Relaxed structures: amorphous Ge37Se39Te24

A learned potential made each cell by melting and quenching, and DFT then relaxed it at 0 K.

A cell of the glass, with its volume free (Ge37Se39Te24), relaxed in r2SCAN+rVV10:
100
Lattice="14.4997 0 0 0 14.4997 0 0 0 14.4997" pbc="T T T"
Se 5.128 12.799 0.034
Se 3.577 4.276 0.119
Se 12.887 13.649 0.21
Ge 10.937 10.702 0.468
Se 2.004 0.592 0.566
Ge 1.617 3.032 0.599
Ge 14.353 11.858 0.606
Se 13.31 9.676 0.76
Ge 4.474 0.359 1.085
Ge 6.013 2.43 1.082
Ge 11.012 4.971 1.453
Te 11.605 2.444 1.756
Se 10.062 8.74 1.767
Te 8.402 5.304 2.039
Te 7.804 9.949 2.025
Se 7.537 0.99 2.526
Te 2.095 7.196 2.499
Se 0.649 3.502 2.747
Ge 12.825 13.864 2.739
Se 12.447 6.263 2.824
Se 10.876 12.26 2.835
Se 0.457 12.343 2.921
Ge 1.572 0.261 3.112
Te 4.337 10.7 3.067
Se 4.045 14.012 3.331
Ge 8.789 2.915 3.538
Se 4.329 3.722 3.489
Ge 2.319 4.941 3.711
Ge 3.779 8.353 4.104
Se 5.868 7.206 4.486
Te 11.936 2.568 4.575
Ge 5.9 0.908 4.759
Ge 11.825 5.197 4.864
Ge 11.012 11.12 4.87
Se 12.54 9.309 5.067
Ge 5.506 4.939 5.174
Te 7.355 13.056 5.165
Se 9.742 6.222 5.514
Se 8.99 10.01 5.493
Ge 3.653 11.335 5.501
Se 7.387 3.632 5.635
Se 2.199 5.674 6.027
Se 2.582 9.222 6.025
Se 0.427 0.033 6.144
Ge 1.932 2.224 6.238
Ge 10.625 8.381 6.16
Se 11.464 13 6.301
Se 13.482 5.954 6.39
Ge 2.433 13.258 6.621
Se 4.058 4.682 7.06
Te 5.72 11.703 7.089
Te 4.012 0.707 7.248
Se 11.649 2.801 7.585
Ge 9.192 12.841 7.61
Se 8.823 0.763 7.841
Se 7.333 7.171 7.922
Se 14.347 10.743 7.944
Ge 13.366 4.32 8.237
Ge 12.918 12.676 8.329
Se 10.787 8.586 8.524
Ge 14.017 0.512 8.623
Ge 3.807 8.141 8.6
Ge 1.721 12.089 8.645
Te 1.152 3.161 8.714
Ge 9.612 6.226 8.717
Ge 13.256 7.709 9.055
Ge 10.277 1.755 9.387
Se 1.733 7.202 9.577
Te 3.743 10.739 9.582
Se 12.583 5.518 10.109
Ge 7.234 8.083 10.061
Te 7.543 10.676 10.082
Se 1.092 13.809 10.113
Te 11 12.387 10.182
Te 8.887 3.61 10.509
Te 5.981 13.875 10.485
Ge 1.266 9.354 10.729
Te 5.502 4.787 11.014
Te 11.689 0.396 11.102
Se 8.883 6.838 11.141
Ge 5.599 1.937 11.204
Te 4.96 7.712 11.285
Se 13.278 9.041 11.305
Se 3.25 1.723 11.778
Se 1.158 5.118 11.863
Ge 3.269 4.034 12.231
Se 10.381 9.54 12.613
Ge 8.244 10.598 12.588
Ge 6.64 13.714 12.968
Te 14.433 3.216 13.124
Ge 9.56 3.432 13.114
Se 6.986 1.542 13.38
Ge 14.025 7.962 13.432
Te 2.131 9.044 13.448
Te 1.736 11.758 13.364
Se 8.778 12.771 13.374
Te 11.388 5.692 13.509
Ge 9.241 7.542 13.768
Te 7.392 4.963 13.878
Te 6.574 9.226 14.142

A cell of the glass, with its volume free (Ge37Se39Te24), relaxed in r2SCAN+rVV10:
100
Lattice="14.589 0 0 0 14.589 0 0 0 14.589" pbc="T T T"
Se 9.457 5.93 0.029
Te 12.641 3.61 0.061
Ge 4.463 2.639 0.441
Ge 7.107 5.728 0.491
Se 8.918 2.168 1.134
Ge 10.307 4.019 1.208
Te 3.169 4.868 1.342
Ge 13.443 12.575 1.273
Se 3.024 14.03 1.28
Ge 2.575 11.438 1.358
Te 8.417 9.35 1.862
Se 11.863 10.836 2.043
Te 6.778 12.007 1.968
Se 13.024 7.325 2.097
Te 14.336 3.455 2.404
Ge 5 13.872 2.779
Ge 9.37 6.933 3.012
Se 14.13 14.01 2.997
Te 5.336 1.985 3.071
Te 6.912 5.563 3.061
Se 4.578 8.937 3.127
Se 10.085 13.898 3.063
Ge 7.983 2.816 3.392
Ge 12.912 5.406 3.423
Se 10.655 4.492 3.588
Ge 12.771 9.111 3.932
Ge 5.62 10.934 4.024
Ge 10.624 11.802 3.967
Se 1.76 6.951 4.178
Ge 8.976 9.886 4.337
Te 0.712 10.239 4.263
Ge 9.188 0.797 4.746
Se 4.054 12.592 4.669
Ge 14.197 12.481 4.811
Te 1.643 2.967 4.959
Ge 3.8 7.822 5.033
Se 12.658 1.756 5.18
Se 9.875 7.912 5.268
Se 7.37 14.148 5.737
Ge 0.989 5.376 5.78
Se 13.233 5.734 5.756
Se 7.115 10.328 5.769
Se 12.074 11.967 5.847
Se 5.075 6.019 5.914
Ge 14.571 1.524 6.487
Te 1.08 13.745 6.542
Ge 10.881 1.008 6.617
Se 7.351 3.54 6.68
Ge 6.731 1.304 7.173
Te 3.551 9.23 7.286
Se 4.474 0.783 7.758
Ge 4.01 6.623 7.952
Te 10.703 3.274 8.097
Te 1.641 5.551 8.272
Ge 0.92 8.606 8.251
Se 11.87 14.25 8.368
Se 8.67 6.479 8.63
Se 0 2.45 8.683
Se 12.218 7.76 8.698
Se 14.204 10.96 8.817
Ge 8.079 3.868 9.102
Se 7.711 1.015 9.355
Ge 12.405 1.72 9.377
Ge 5.428 0.57 9.926
Te 6.6 9.363 9.86
Ge 12.49 9.739 9.946
Se 10.566 11.227 9.872
Te 5.037 5.547 9.999
Te 2.166 13.526 9.951
Ge 10.508 6.779 10.082
Se 2.233 8.817 10.404
Ge 7.237 6.921 10.828
Se 5.684 12.94 10.802
Ge 8.787 10.007 11.025
Ge 0.759 11.461 11.145
Se 13.3 13.174 11.128
Se 11.146 4.857 11.228
Se 4.191 2.028 11.355
Se 12.28 2.041 11.748
Se 9.647 14.379 11.789
Te 0.342 5.385 11.858
Ge 0.781 7.91 12.049
Se 9.858 8.118 11.958
Ge 2.815 0.184 12.097
Ge 7.587 13.354 12.283
Te 13.178 9.324 12.429
Ge 11.111 12.437 12.477
Ge 13.579 0.267 12.72
Ge 12.553 5.997 13.055
Te 8.242 11.088 13.332
Se 1.042 1.264 13.356
Te 3.824 11.042 13.502
Te 3.778 6.171 13.621
Se 6.182 3.983 13.757
Ge 4.199 13.56 13.755
Te 6.501 0.15 14.175
Te 6.01 7.921 14.175
Te 1.942 8.235 14.367
Se 0.524 11.66 14.486
Se 12.137 14.194 14.571

A cell of the glass, with its volume free (Ge37Se39Te24), relaxed in r2SCAN+rVV10:
100
Lattice="14.5621 0 0 0 14.5621 0 0 0 14.5621" pbc="T T T"
Se 6.81 8.934 0.037
Ge 0.351 8.092 0.084
Ge 7.11 3.494 0.22
Ge 7.039 11.337 0.158
Ge 14.478 1.497 0.598
Te 4.707 12.325 0.56
Se 9.287 2.751 0.888
Se 2.322 6.94 0.912
Ge 1.143 4.888 1.258
Se 13.414 5.61 1.326
Ge 8.817 8.448 1.28
Se 12.918 11.496 1.297
Ge 9.154 11.686 1.385
Se 5.468 4.643 1.5
Te 1.543 14.328 1.764
Ge 13.792 9.376 1.949
Te 3.464 1.709 1.989
Se 9.565 13.882 1.971
Se 8.904 6.279 2.241
Te 12.674 2.203 2.291
Ge 6.744 5.863 3.138
Se 9.015 10.029 3.064
Te 1.366 10.347 3.123
Te 2.204 3.758 3.362
Se 12.165 8.449 3.429
Ge 11.731 14.5 3.541
Ge 13.204 6.341 3.58
Se 5.58 7.882 3.64
Te 6.56 14.487 3.729
Ge 0.757 0.939 4.649
Se 10.246 1.69 4.553
Se 11.818 4.691 4.591
Se 7.462 4.413 4.892
Te 0.826 6.333 4.964
Ge 8.62 0.183 5.313
Ge 1.187 8.903 5.253
Te 2.598 13.504 5.466
Se 9.748 12.659 5.597
Ge 4.898 0.084 5.708
Te 13.508 13.791 5.771
Ge 4.81 7.647 5.883
Se 4.037 2.282 6.1
Se 3.783 5.551 6.154
Te 10.541 6.168 6.211
Ge 5.607 4.056 6.31
Se 3.239 9.314 6.438
Te 13.711 9.879 6.528
Se 0.487 2.602 6.778
Te 9.846 9.492 7.071
Se 8.006 1.038 7.464
Se 6.454 8.007 7.555
Ge 8.915 11.834 7.647
Se 6.557 11.796 7.808
Ge 6.14 14.145 7.771
Ge 13.486 1.045 7.916
Ge 2.116 1.666 8.425
Te 1.061 13.385 8.416
Ge 11.531 5.362 8.48
Se 11.3 3.023 8.618
Te 6.453 4.229 8.821
Ge 13.843 8.659 8.806
Te 13.997 6.047 8.973
Ge 5.461 6.697 9.293
Se 9.925 13.068 9.436
Ge 3.706 3.786 9.525
Se 3.094 6.337 9.469
Ge 10.21 8.819 9.554
Se 1.285 9.614 9.552
Te 5.048 0.377 9.982
Te 9.737 6.347 10.083
Se 12.274 9.683 10.282
Se 13.956 13.015 10.405
Te 0.377 2.439 10.525
Ge 3.123 13.094 10.45
Ge 12.081 2.136 10.889
Se 8.479 9.693 10.919
Te 4.301 10.832 10.998
Se 5.916 7.436 11.435
Ge 9.312 11.835 11.377
Ge 6.317 2.689 11.613
Te 9.255 1.116 11.67
Ge 1.757 8.553 11.662
Ge 0.309 0.14 11.783
Se 4.071 3.691 11.909
Ge 3.559 6.602 12.044
Te 14.219 6.978 12.402
Se 11.814 4.08 12.493
Se 11.332 12.133 12.581
Se 7.348 12.62 12.579
Se 2.449 14.076 12.565
Se 7.818 4.753 12.853
Ge 9.747 3.22 13.091
Se 13.252 0.291 13.511
Ge 3.986 10.15 13.605
Te 1.278 10.432 13.565
Se 5.929 1.586 13.934
Ge 8.244 0.205 14.047
Se 1.013 3.308 14.028
Te 10.845 8.308 14.18
Ge 11.011 10.862 14.559

A cell of the glass, with its volume free (Ge37Se39Te24), relaxed in r2SCAN+rVV10:
100
Lattice="14.4936 0 0 0 14.4936 0 0 0 14.4936" pbc="T T T"
Ge 0.937 0.585 0.112
Se 13.592 6.167 0.161
Se 3.53 1.167 0.299
Ge 10.127 12.757 0.945
Ge 3.504 13.263 0.891
Ge 10.525 9.128 1.047
Ge 5.876 8.086 1.087
Te 12.238 14.323 1.164
Se 3.578 9.071 1.519
Se 1.289 13.078 1.587
Te 0.19 2.605 1.872
Ge 3.341 4.69 1.92
Ge 8.459 10.031 1.983
Ge 3.781 2.315 2.546
Se 12.321 8.6 2.461
Te 5.432 12.649 2.515
Se 5.297 5.915 2.746
Se 9.28 12.019 3.038
Se 1.69 6.037 3.077
Ge 12.825 10.973 3.116
Ge 3.557 7.525 3.257
Se 6.841 8.998 3.266
Ge 12.425 1.525 3.517
Se 5.896 2.147 3.667
Te 0.696 9.845 3.941
Se 2.444 1.211 4.131
Te 9.582 3.805 4.065
Te 11.914 5.328 4.206
Se 13.966 14.174 4.248
Se 3.874 11.915 4.386
Se 9.713 8.378 4.789
Se 10.479 0.255 5.243
Ge 4.492 1.218 5.395
Se 4.041 8.504 5.368
Te 13.618 3.607 5.536
Te 2.978 4.623 5.926
Ge 11.775 7.68 5.929
Te 11.873 11.146 5.952
Se 7.226 12.846 5.98
Ge 4.921 13.34 5.99
Ge 12.54 13.747 6.045
Ge 9.853 2.376 6.26
Ge 14.35 10.215 6.328
Te 7.051 5.781 6.363
Ge 4.581 6.554 6.683
Ge 8.589 7.884 6.836
Se 7.591 1.946 6.962
Se 1.097 12.136 7.041
Te 3.907 2.609 7.538
Ge 12.918 4.889 7.855
Te 0.295 8.22 7.921
Ge 7.809 14.199 7.851
Se 10.537 7.256 8.007
Ge 2.82 9.35 8.059
Te 7.016 9.52 8.104
Te 13.254 0.559 8.177
Se 10.799 3.179 8.3
Te 3.968 12.808 8.357
Se 4.04 7.298 8.847
Te 9.989 13.084 8.771
Se 0.328 3.749 8.946
Ge 14.405 12.877 9.007
Ge 8.245 3.919 9.119
Ge 8.461 11.095 9.606
Ge 6.03 13.784 9.578
Te 12.677 11.31 10.08
Te 5.427 4.546 10.615
Se 8.548 1.975 10.827
Se 9.229 5.83 10.785
Se 2.664 9.849 10.756
Se 4.824 0.751 11.045
Ge 14.47 4.859 11.002
Se 12.468 6.083 10.999
Se 6.865 12.112 11.048
Ge 0.294 8.87 11.063
Se 9.832 9.864 11.12
Te 1.12 13.785 11.187
Ge 11.027 4.076 11.328
Te 1.839 6.575 11.527
Se 11.523 0.298 11.669
Ge 6.42 2.38 11.664
Se 6.409 8.082 11.938
Ge 7.171 5.848 11.997
Se 14.395 2.916 12.385
Ge 1.987 11.513 12.351
Ge 13.067 12.915 12.367
Ge 8.366 9.095 12.844
Se 4.065 12.073 13.384
Te 0.294 10.158 13.675
Ge 10.8 1.013 13.78
Se 9.862 7.532 13.888
Se 2.962 4.834 14.138
Te 10.883 3.623 14.245
Se 7.61 5.071 14.229
Te 6.414 2.822 14.277
Ge 1.53 6.922 14.308
Se 11.274 11.025 14.267
Te 8.462 0.009 14.445
Ge 13.534 3.887 14.369
Se 7.317 10.618 14.397

A cell of the glass, with its volume free (Ge37Se39Te24), relaxed in r2SCAN+rVV10:
100
Lattice="14.5513 0 0 0 14.5513 0 0 0 14.5513" pbc="T T T"
Ge 8.275 3.515 0.049
Ge 5.142 5.291 0.534
Se 0.366 2.089 0.794
Se 9.001 5.629 0.865
Se 2.864 4.81 1.006
Ge 11.576 11.847 1.062
Te 5.744 12.553 1.189
Ge 0.179 14.161 1.236
Te 11.897 14.434 1.501
Se 13.601 10.667 1.669
Se 9.461 11.495 2.032
Te 8.31 1.902 2.097
Te 3.986 1.529 2.49
Te 3.368 9.936 2.55
Se 5.931 5.24 2.762
Ge 14.495 2.323 3.074
Ge 6.141 2.906 3.148
Se 11.183 8.459 3.371
Se 12.183 3.059 3.453
Ge 2.984 12.499 3.45
Se 0.224 7.52 3.631
Ge 13.326 9.416 3.698
Te 0.539 14.516 3.946
Se 1.121 4.139 4.045
Te 5.385 14.148 4.035
Te 11 13.832 4.101
Ge 2.177 8.665 4.427
Te 6.693 10.203 4.354
Te 7.697 7.705 4.863
Ge 11.803 1.511 5.225
Se 6.242 3.117 5.54
Ge 10.134 8.374 5.47
Se 13.589 10.751 5.636
Ge 13.881 4.573 5.681
Te 3.942 7.22 5.739
Se 2.751 12.213 5.899
Ge 3.236 4.393 6.134
Ge 1.365 10.314 6.052
Ge 5.078 1.12 6.32
Te 8.09 13.656 6.263
Ge 7.913 11.084 6.453
Se 13.733 1.955 6.608
Se 9.919 2.176 6.575
Se 10.18 10.43 6.698
Se 10.843 6.675 6.936
Se 2.791 1.544 7.042
Se 1.176 5.269 7.506
Se 12.543 13.339 7.863
Ge 6.337 14.417 8.116
Ge 11.269 3.708 8.168
Ge 8.738 7.087 8.199
Ge 2.962 7.057 8.276
Ge 10.224 0.215 8.438
Te 4.897 4.494 8.442
Te 6.321 10.219 8.422
Te 2.026 9.669 8.453
Ge 13.757 0.887 8.974
Ge 3.181 2.725 9.129
Ge 4.844 12.553 9.135
Te 12.891 11.185 9.346
Te 8.855 4.587 9.407
Se 7.678 1.178 9.704
Se 11.566 1.906 9.872
Te 0.79 3.536 9.882
Te 1.741 13.322 9.853
Se 9.395 12.419 10.143
Se 9.707 8.543 10.252
Ge 8.153 10.407 10.305
Te 0.034 8.196 10.462
Se 12.163 5.732 10.59
Se 4.301 1.486 10.798
Se 6.358 6.668 10.774
Ge 14.285 12.394 11.185
Ge 7.785 13.88 11.249
Se 5.706 12.806 11.427
Ge 10.248 4.865 11.646
Se 3.827 9.587 11.697
Ge 2.397 0.432 11.774
Se 3.051 5.671 11.774
Ge 8.072 7.802 12.008
Se 0.642 1.978 12.087
Ge 4.618 7.395 12.23
Ge 1.54 9.247 12.308
Ge 13.311 6.848 12.378
Se 7.254 9.996 12.471
Te 12.618 14.016 12.467
Te 9.918 2.556 12.798
Te 11.247 11.67 13.035
Se 0.551 11.236 13.085
Ge 9.677 6.545 13.368
Se 8.362 14.511 13.455
Se 6.085 3.691 13.61
Se 14.177 4.933 13.559
Ge 1.762 5.877 13.763
Se 2.925 13.888 13.788
Te 11.629 8.084 13.989
Se 1.388 8.131 14.394
Ge 5.137 0.337 14.501
Se 5.476 7.564 14.456
Ge 8.149 12.118 14.469

A cell of the glass, with its volume free (Ge37Se39Te24), relaxed in r2SCAN+rVV10:
100
Lattice="14.5906 0 0 0 14.5906 0 0 0 14.5906" pbc="T T T"
Ge 0.209 8.671 0.014
Te 3.803 4.827 0.196
Ge 8.528 9.335 0.244
Se 9.136 7.044 0.372
Ge 2.699 2.149 0.469
Se 9.558 12.921 0.738
Se 2.253 9.644 0.841
Se 6.887 4.365 1.294
Se 9.834 1.767 1.381
Te 13.802 3.73 1.527
Ge 8.025 0.088 1.639
Ge 0.393 1.212 1.641
Te 12.977 7.85 1.703
Se 4.569 1.133 1.838
Te 0.048 12.06 2.125
Ge 12.943 14.228 2.147
Te 2.762 13.059 2.323
Se 7.746 10.006 2.414
Ge 8.712 3.478 2.556
Ge 3.562 5.773 2.595
Ge 5.651 3.001 2.822
Ge 9.335 11.724 2.755
Se 4.783 7.788 3.001
Ge 2.562 8.639 2.981
Se 10.281 5.187 3.125
Se 1.382 6.596 3.2
Ge 12.1 3.768 3.615
Te 1.393 1.997 4.026
Se 11.191 10.915 4.081
Se 7.424 2.35 4.272
Se 4.23 4.236 4.25
Te 11.591 1.339 4.378
Se 8.608 13.36 4.376
Ge 1.968 14.043 4.591
Se 2.274 10.284 4.655
Te 14.172 12.96 4.761
Ge 13.82 2.087 5.532
Se 13.365 4.461 5.562
Te 5.794 13.397 5.571
Ge 10.102 12.17 5.827
Se 13.652 8.777 5.976
Se 5.957 9.453 6.197
Ge 1.375 9.106 6.522
Te 9.492 3.356 6.569
Se 6.317 5.89 6.59
Te 3.357 14.036 6.773
Te 2.694 6.941 6.975
Se 11.707 13.527 6.975
Se 10.749 7.294 7.142
Ge 6.628 11.493 7.236
Se 0.001 0.718 7.252
Se 8.98 11.089 7.582
Ge 6.776 7.873 7.789
Ge 7.513 4.284 7.914
Se 8.25 0.331 8.01
Ge 12.782 8.136 8.103
Te 1.628 10.92 8.361
Ge 11.033 4.217 8.562
Se 5.508 3.295 8.77
Ge 9.044 7.479 8.767
Ge 10.422 14.36 8.83
Se 13.897 6.243 9.09
Ge 1.629 7.008 9.316
Ge 13.947 1.908 9.401
Se 12.351 9.942 9.566
Se 11.39 1.859 9.668
Se 8.82 5.207 9.749
Se 5.429 8.433 9.657
Te 5.825 11.972 9.715
Ge 6.997 14.293 9.934
Se 14.22 14.193 10.228
Ge 1.287 9.232 10.307
Te 3.049 1.08 10.488
Ge 5.564 1.638 10.49
Se 9.219 8.787 10.716
Te 3.037 5.505 10.83
Te 10.326 12.688 10.851
Ge 7.017 8.138 11.421
Ge 13.631 8.806 11.392
Te 8.824 0.217 11.846
Se 3.06 9.693 11.801
Te 12.111 6.494 12.181
Ge 14.391 0.319 12.441
Se 6.61 6.024 12.362
Te 0.238 2.932 12.513
Se 6.418 2.41 12.638
Ge 3.213 7.449 12.679
Ge 3.208 0.48 13.087
Te 10.503 4.193 13.139
Te 5.072 13.195 13.218
Se 0.916 6.86 13.265
Te 6.481 9.91 13.283
Se 13.812 10.408 13.271
Se 1.4 13.456 13.363
Ge 6.897 0.339 13.858
Te 12.201 0.252 13.91
Ge 12.559 2.883 13.881
Se 10.611 10.176 14.029
Ge 5.298 7.146 14.184
Ge 11.274 7.869 14.286
